Relaxed point defects in PtIn2 (Fm-3m)

Each is one defect in a periodic cell, named by the atoms that it adds and removes. Nearby atoms may have rearranged, and its site needn't be the most stable one. Unless it was free, the lattice is the bulk crystal's, which may come from another functional.

One interstitial H atom (HIn32Pt16), relaxed in r2SCAN with the lattice free:
49
Lattice="-6.4306 6.4306 6.3895 -6.4306 -6.4307 6.3894 6.4306 -6.4307 6.3894" pbc="T T T"
In -4.739 -1.552 4.809
In -1.582 -1.63 4.766
In 1.589 -1.63 4.766
In -1.598 1.588 4.777
Pt -3.188 -3.241 6.363
Pt 3.195 -3.241 6.363
Pt 0.003 -0.014 6.374
Pt -3.2 3.19 6.374
In -1.602 -4.854 7.96
In 1.608 -4.854 7.96
In -4.827 -4.841 7.951
In 4.834 -4.841 7.951
In -4.827 -1.641 7.951
In -1.602 -1.628 7.96
In 1.608 -1.628 7.96
In -4.814 1.585 7.96
In -4.814 4.795 7.96
Pt -3.231 -6.438 9.548
Pt 3.237 -6.438 9.548
Pt -3.231 -0.044 9.548
Pt -6.427 -3.241 9.555
Pt 0.003 -3.241 9.551
Pt -6.427 3.19 9.551
Pt 0.003 -9.672 9.682
In -1.685 -7.983 11.199
In -4.826 -4.843 11.166
In -1.608 -4.826 11.156
In 1.614 -4.826 11.156
In -1.608 -1.656 11.156
In 1.614 -1.656 11.156
In -8.029 -1.64 11.166
In -4.826 -1.64 11.166
In -11.169 1.501 11.199
In -1.685 1.501 11.199
In -8.013 1.578 11.156
In -4.842 1.578 11.156
H 0.003 -9.672 11.294
Pt 0.003 -6.433 12.753
Pt -3.224 -3.241 12.764
Pt -6.427 -0.038 12.764
Pt 0.003 -0.049 12.753
In -1.597 -8.072 14.34
In -1.61 -4.846 14.349
In -1.61 -1.636 14.349
In -8.018 -4.832 14.379
In -4.836 -4.832 14.379
In -8.018 -1.65 14.379
In -4.836 -1.65 14.379
Pt -3.193 -6.475 15.937
